Relaxed surfaces of Ba3CrN3 (P63/m)

Miller indices refer to the conventional cell with roughly a = 8.2 Å, c = 5.5 Å. A slab's termination, or an adsorbate's site, needn't be the most stable one. Unless it was free, the lattice is the bulk crystal's, which may come from another functional.

A (0001) slab (12 Ba, 4 Cr and 12 N atoms), relaxed in r2SCAN:
28
Lattice="8.3507 0 0 -4.1754 7.2319 0 0 0 23.9578" pbc="T T F"
Ba -0.937 2.543 7.888
Ba 2.441 5.149 7.888
Ba -1.504 6.772 7.888
N 5.1 0.969 8.052
N 2.465 2.331 8.052
Cr 4.175 2.411 8.084
N 4.961 3.932 8.052
N -0.76 3.289 10.515
Cr 0 4.821 10.486
N 1.707 4.929 10.515
N -0.947 6.246 10.515
Ba 5.639 0.564 10.645
Ba 1.844 2.066 10.645
Ba 5.043 4.602 10.645
Ba -0.868 2.63 13.313
Ba 2.331 5.166 13.313
Ba -1.464 6.668 13.313
N 5.122 0.986 13.442
N 2.468 2.303 13.442
N 4.936 3.943 13.442
Cr 4.175 2.411 13.471
N -0.786 3.3 15.906
Cr 0 4.821 15.874
N 1.71 4.901 15.906
N -0.924 6.263 15.906
Ba 5.68 0.46 16.07
Ba 1.734 2.083 16.07
Ba 5.112 4.689 16.07

A (11-22) slab (30 Ba, 10 Cr and 30 N atoms), relaxed in r2SCAN:
70
Lattice="9.9655 0 0 0 14.4639 0 0 0 28.5428" pbc="T T F"
Ba 6.081 10.304 8.112
Ba 0.463 9.813 8.51
Ba 9.746 0.498 8.999
N 0.146 12.349 9.027
N 4.465 8.377 9.395
N 4.275 11.228 9.655
Cr 8.629 12.161 9.835
Cr 3.572 9.705 9.923
N 7.935 10.596 9.99
Ba 2.907 2.724 10.284
Ba 2.496 6.688 10.435
N 7.928 13.603 10.417
N 2.007 9.512 10.623
Ba 2.216 12.607 10.736
Ba 6.783 2.106 11.02
Ba 6.416 7.598 11.002
N 6.61 4.815 11.335
N 0.996 0.928 11.374
Ba 5.869 12.039 11.601
N 0.961 3.814 11.719
Cr 0.228 2.316 12.037
Cr 5.086 4.75 12.043
N 4.441 3.196 12.389
N 4.258 6.215 12.41
Ba 9.449 9.891 12.365
Ba 8.73 5.147 12.838
N 8.712 2.249 12.909
Ba 8.95 13.847 12.935
Ba 3.241 9.315 13.246
N 3.115 12.216 13.379
Ba 2.916 0.618 13.595
N 7.431 8.215 13.597
Ba 2.36 4.618 13.865
N 7.327 11.174 13.88
Cr 6.672 9.626 14.207
Cr 1.701 12.07 14.336
Ba 6.013 2.613 14.677
N 1.047 10.521 14.662
Ba 5.457 6.614 14.947
N 0.942 13.481 14.945
N 5.258 9.48 15.163
Ba 5.132 12.381 15.296
N 9.627 4.983 15.634
Ba 9.388 7.849 15.608
Ba 9.609 2.085 15.705
N 4.115 1.017 16.133
N 3.932 4.036 16.154
Ba 8.89 11.805 16.178
Cr 3.287 2.482 16.499
Cr 8.145 4.916 16.506
N 7.413 3.418 16.824
Ba 2.504 9.657 16.942
N 1.763 2.417 17.208
N 7.377 6.303 17.168
Ba 1.59 5.126 17.523
Ba 1.957 14.097 17.541
Ba 6.157 9.089 17.806
N 6.366 12.184 17.92
Ba 5.877 0.544 18.108
N 0.446 8.093 18.126
Ba 5.467 4.508 18.259
N 0.438 11.1 18.553
Cr 4.802 11.991 18.62
Cr 9.709 9.534 18.708
N 4.098 10.468 18.888
N 3.909 13.318 19.147
Ba 8.593 6.734 19.544
N 8.228 9.346 19.516
Ba 7.91 11.883 20.033
Ba 2.292 11.391 20.431

A (10-12) slab (30 Ba, 10 Cr and 30 N atoms), relaxed in r2SCAN:
70
Lattice="8.3507 0 0 0 15.4525 0 0 0 28.9282" pbc="T T F"
Ba 0.884 9.414 7.91
N 7.224 8.051 8.775
Ba 6.711 14.693 8.859
Ba 4.933 6.737 9.014
N 1.547 6.904 9.096
Cr 8.202 6.729 9.23
N 0.763 13.662 9.494
N 7.477 5.273 9.749
Ba 3.259 12.575 9.704
Cr 8.338 12.216 9.9
N 6.628 12.276 9.936
Ba 1.73 4.225 9.957
N 0.916 10.801 10.213
Ba 5.777 3.035 10.445
Ba 6.63 9.583 10.863
N 3.408 1.565 11.106
N 6.049 0.25 11.248
Ba 1.051 0.005 11.446
Cr 4.338 0.179 11.418
Ba 2.177 8.193 11.382
N 4.823 7.08 11.762
N 3.546 14.174 11.883
Cr 4.107 5.623 12.313
N 2.407 5.464 12.391
Ba 7.446 5.837 12.382
Ba 6.067 12.986 12.471
N 5.088 4.303 12.792
Ba 1.421 11.552 12.975
Ba 2.756 2.81 13.397
N 7.325 10.16 13.58
Ba 6.585 1.409 13.861
Cr 8.251 8.828 14.123
N 1.609 8.883 14.059
N 0.883 0.233 14.226
Ba 4.941 8.624 14.193
N 7.468 7.423 14.702
Ba 3.41 14.485 14.735
Cr 0.1 14.281 14.805
N 6.741 14.226 14.869
Ba 1.766 6.248 15.067
N 1.026 12.949 15.348
Ba 5.594 4.846 15.531
Ba 6.929 11.557 15.954
N 3.263 3.353 16.136
Ba 0.904 1.819 16.547
N 5.944 2.192 16.537
Ba 2.283 10.123 16.457
Cr 4.243 2.033 16.615
N 4.805 8.935 17.045
N 3.528 0.576 17.166
Cr 4.013 7.478 17.51
Ba 7.3 7.651 17.482
Ba 6.174 14.916 17.546
N 2.302 7.407 17.68
N 4.942 6.092 17.823
Ba 1.721 13.526 18.065
Ba 2.573 4.622 18.483
N 7.435 12.308 18.715
Ba 6.621 3.431 18.971
N 1.723 10.833 18.992
Cr 0.013 10.893 19.028
N 0.874 2.383 19.179
Ba 5.092 10.534 19.224
N 7.587 9.447 19.434
Cr 0.149 0.928 19.698
N 6.803 0.752 19.832
Ba 3.417 0.92 19.914
Ba 1.64 8.416 20.069
N 1.127 15.058 20.153
Ba 7.467 13.695 21.019
